Relaxed structures from a DFT study of an ordered monolayer of the phosphonic acid C12H27O3P (R-PO(OH)2 → RPO3H* + H*, R = dodecyl, H* on a surface anion) on bare rutile TiO2(110)

They can include metastable forms, forms that only their symmetry keeps from distorting, and reference structures, such as a clean host or a free molecule. Many lattices were held, and may come from another functional. Learned potentials proposed many of the starting structures, and made any amorphous part.

A slab (12 C, 31 H, 29 O, 1 P and 12 Ti atoms), relaxed in rev-vdW-DF2 with the first 18 atoms held:
85
Lattice="4.7614 3.4867 0 -3.8299 5.23 0 0 0 48" pbc="T T F"
H -3.136 5.734 1
H -0.756 7.477 1
H -0.01 4.998 1.433
H 2.371 6.741 1.433
O -1.346 6.812 1.391
O 1.035 8.555 1.391
O -1.915 2.615 2.001
O 0.466 4.358 2.001
Ti 0 0 3.27
Ti 2.381 1.743 3.27
O 0.441 1.895 3.27
Ti -0.725 3.487 3.27
O 2.821 3.639 3.27
O -1.89 5.078 3.27
Ti 1.656 5.23 3.27
O 0.491 6.821 3.27
O -1.915 2.615 4.538
O 0.466 4.358 4.538
O -3.798 5.216 5.316
O -1.425 6.946 5.314
O 0.044 2.447 6.548
O 2.43 4.194 6.52
Ti 0.493 4.339 6.526
O -1.441 4.504 6.588
Ti -2.619 6.084 6.553
O 0.917 6.231 6.565
Ti -0.251 7.821 6.557
Ti -1.9 2.599 6.669
O 2.382 1.781 7.887
O 0.953 8.677 7.871
O 0.563 4.315 8.53
O 2.861 6.051 8.55
O -1.81 5.061 9.74
Ti -0.615 3.482 9.768
Ti -3.754 5.164 9.781
O 0.404 1.826 9.859
O 0.508 6.769 9.895
Ti -1.396 6.948 9.859
O 2.909 3.632 9.961
Ti 1.661 5.118 9.953
O 0.479 4.293 11.043
O -1.909 2.688 11.235
H -2.428 3.43 11.655
O 2.162 1.667 11.822
O -3.395 5.006 11.846
H -0.783 2.158 12.403
P 1.063 0.951 12.64
O -0.089 1.93 13.102
H -0.339 4.644 13.149
H 0.021 6.249 13.766
C -0.511 5.311 14.009
C -2.008 5.614 14.168
H 1.771 3.768 14.262
H -2.567 4.72 14.495
H -2.177 6.394 14.931
H 2.121 5.348 14.969
C 1.577 4.399 15.151
C 0.078 4.673 15.263
H -0.447 3.718 15.463
H -0.012 7.981 15.471
H -0.115 5.32 16.142
H -0.576 0.853 16.152
C 3.62 3.406 16.343
C 2.129 3.726 16.406
H 1.562 2.793 16.598
H 2.009 6.977 16.726
H 1.933 4.373 17.284
H -2.388 5.085 17.395
C -2.964 4.158 17.585
C 0.307 7.972 17.619
H -0.267 7.043 17.807
H -0.745 2.538 17.951
H 3.928 3.403 18.483
H -0.394 4.126 18.641
C -0.957 3.189 18.822
C -2.452 3.502 18.867
H 1.741 6.055 19.053
H 1.303 1.563 19.166
H -2.664 4.164 19.729
H 1.652 3.151 19.88
C 1.071 2.224 20.018
C -0.426 2.521 20.091
H -0.985 1.583 20.27
H 1.437 1.732 20.933
H -0.636 3.171 20.96

A slab (12 C, 31 H, 29 O, 1 P and 12 Ti atoms), relaxed in rev-vdW-DF2 with the first 18 atoms held:
85
Lattice="4.7614 3.4867 0 -3.8299 5.23 0 0 0 48" pbc="T T F"
H -3.136 5.734 1
H -0.756 7.477 1
H -0.01 4.998 1.433
H 2.371 6.741 1.433
O -1.346 6.812 1.391
O 1.035 8.555 1.391
O -1.915 2.615 2.001
O 0.466 4.358 2.001
Ti 0 0 3.27
Ti 2.381 1.743 3.27
O 0.441 1.895 3.27
Ti -0.725 3.487 3.27
O 2.821 3.639 3.27
O -1.89 5.078 3.27
Ti 1.656 5.23 3.27
O 0.491 6.821 3.27
O -1.915 2.615 4.538
O 0.466 4.358 4.538
O 0.014 0.01 5.313
O -1.442 6.972 5.317
Ti -1.912 2.623 6.543
O -1.461 4.514 6.547
O 0.915 6.252 6.525
O 0.024 2.457 6.574
O 2.428 4.216 6.558
Ti 0.481 4.362 6.641
Ti -2.628 6.103 6.558
Ti -0.243 7.85 6.552
O 2.39 1.765 7.878
O 0.964 8.664 7.877
O 0.478 4.405 8.536
O 2.795 6.149 8.536
O 0.382 1.893 9.726
Ti 2.328 1.796 9.809
Ti -0.763 3.528 9.765
Ti 4.741 3.487 9.829
O 2.839 3.672 9.863
O -1.839 5.129 9.86
Ti 1.706 5.339 9.951
O 0.437 6.813 9.967
O -1.862 2.646 11.078
O 0.536 4.273 11.147
H 1.049 3.578 11.641
O -3.641 5.287 11.822
O 1.905 1.969 11.852
H -0.999 2.333 12.461
P 0.843 1.172 12.657
H -0.558 4.833 13.103
O -0.305 2.141 13.177
H -0.185 6.43 13.734
C -0.713 5.49 13.973
H 1.586 3.938 14.225
C -2.209 5.78 14.151
H -2.763 4.871 14.446
H 1.452 1.301 14.942
H 1.929 5.518 14.932
C 1.383 4.57 15.111
C -0.117 4.839 15.219
H 3.615 2.911 15.428
H -0.639 3.882 15.41
H 3.991 4.491 16.121
H -0.31 5.479 16.103
C 3.419 3.561 16.304
C 1.93 3.89 16.366
H 1.357 2.959 16.553
H 1.8 7.118 16.681
H 1.735 4.535 17.245
H -2.592 5.221 17.357
C 1.59 7.781 17.542
C 3.93 2.884 17.577
H -0.478 7.186 17.756
H -0.954 2.673 17.902
H 3.722 3.539 18.445
H -0.601 4.251 18.611
C -1.168 3.314 18.78
C 2.099 7.118 18.822
H 1.528 6.186 19.003
H 1.087 1.678 19.116
H -2.874 4.29 19.687
H 1.437 3.257 19.85
C 0.853 2.33 19.975
C -0.644 2.631 20.043
H -1.207 1.693 20.209
H 1.212 1.827 20.886
H -0.856 3.272 20.918

A slab (12 C, 31 H, 29 O, 1 P and 12 Ti atoms), relaxed in rev-vdW-DF2 with the first 18 atoms held:
85
Lattice="-6.2106 3.4867 0 -4.7614 -3.4867 0 0 0 48" pbc="T T F"
H -10.278 0.504 1
H -7.898 2.247 1
H -7.152 -0.232 1.433
H -4.771 1.511 1.433
O -8.488 1.582 1.391
O -6.107 3.325 1.391
O -6.676 -0.872 2.001
O -4.296 0.872 2.001
Ti -2.381 -1.743 3.27
O -4.321 -1.591 3.27
O -9.032 -0.152 3.27
Ti -5.486 0 3.27
Ti 0 0 3.27
O -1.94 0.152 3.27
O -6.651 1.591 3.27
Ti -3.105 1.743 3.27
O -6.676 -0.872 4.538
O -4.296 0.872 4.538
O -8.564 1.723 5.313
O -6.181 3.467 5.311
O -4.707 -1.034 6.531
O -2.344 0.7 6.529
Ti -4.267 0.857 6.539
Ti -7.375 2.588 6.539
Ti -6.657 -0.895 6.64
O -8.595 -0.736 6.572
Ti -9.78 0.849 6.572
O -6.214 1.007 6.574
O -4.755 -3.478 7.876
O -8.566 1.737 7.875
O -6.616 -0.947 8.54
O -4.259 0.834 8.535
O -8.995 -0.212 9.764
Ti -5.408 -0.062 9.777
Ti -8.513 1.66 9.786
O -4.272 -1.609 9.865
O -1.9 0.11 9.935
O -6.605 1.564 9.854
Ti -3.142 1.634 9.936
Ti -6.185 3.446 9.864
O -4.282 0.799 11.087
O -6.703 -0.815 11.155
H -7.163 -0.116 11.682
O -10.753 0.12 11.844
O -8.525 1.385 11.843
H -4.311 -0.357 12.361
P -3.602 -2.429 12.636
O -4.309 -1.078 13.067
H -8.451 -1.414 13.182
H -7.345 -0.287 13.992
C -8.32 -0.801 14.091
C -9.441 0.244 14.194
H -2.234 0.29 14.382
H -10.387 -0.23 14.506
H -9.198 1.017 14.941
C -2.313 0.835 15.343
H -4.453 1.141 15.3
C -3.533 1.756 15.305
H -6.154 -2.04 15.425
H -7.212 1.884 15.652
H -8.329 -1.131 16.237
H -3.3 -0.775 16.388
C -2.384 -0.161 16.5
C -7.378 2.408 16.615
H -6.47 3.019 16.782
H -6.159 -0.094 16.89
H -2.513 0.388 17.453
H -8.419 0.772 17.575
C -7.503 1.376 17.735
C -6.295 0.448 17.846
H -5.377 1.054 17.979
H -5.033 -1.993 18.127
H -7.656 1.899 18.698
H -7.319 -1.17 18.856
C -6.403 -0.559 18.989
C -5.188 -1.48 19.096
H -4.28 -0.869 19.263
H -5.366 3.006 19.332
H -6.539 -0.016 19.945
H -1.455 0.356 20.036
C -5.305 -2.526 20.205
C -10.295 0.045 20.288
H -9.382 0.623 20.507
H -5.645 2.769 21.074
H -5.455 -2.016 21.174

A slab (4 H, 26 O and 12 Ti atoms), relaxed in rev-vdW-DF2 with the first 18 atoms held:
42
Lattice="-6.2106 3.4867 0 -4.7614 -3.4867 0 0 0 48" pbc="T T F"
H -10.278 0.504 1
H -7.898 2.247 1
H -7.152 -0.232 1.433
H -4.771 1.511 1.433
O -8.488 1.582 1.391
O -6.107 3.325 1.391
O -6.676 -0.872 2.001
O -4.296 0.872 2.001
Ti -2.381 -1.743 3.27
O -4.321 -1.591 3.27
O -9.032 -0.152 3.27
Ti -5.486 0 3.27
Ti 0 0 3.27
O -1.94 0.152 3.27
O -6.651 1.591 3.27
Ti -3.105 1.743 3.27
O -6.676 -0.872 4.538
O -4.296 0.872 4.538
O -8.568 1.73 5.325
O -6.187 3.474 5.325
Ti -9.756 0.857 6.497
Ti -7.376 2.602 6.493
O -4.706 -1.052 6.578
O -8.61 -0.715 6.594
O -2.326 0.691 6.578
O -6.23 1.028 6.595
Ti -6.657 -0.886 6.724
Ti -4.275 0.854 6.724
O -10.955 -0.006 7.885
O -8.574 1.737 7.886
O -6.654 -0.891 8.58
O -4.273 0.853 8.581
Ti -10.95 -0.011 9.693
Ti -8.569 1.731 9.693
O -4.27 -1.643 10.03
O -9.037 -0.127 10.02
O -1.89 0.101 10.028
O -6.656 1.616 10.018
Ti -5.463 -0.013 10.081
Ti -3.082 1.73 10.081
O -6.657 -0.883 11.16
O -4.276 0.861 11.16
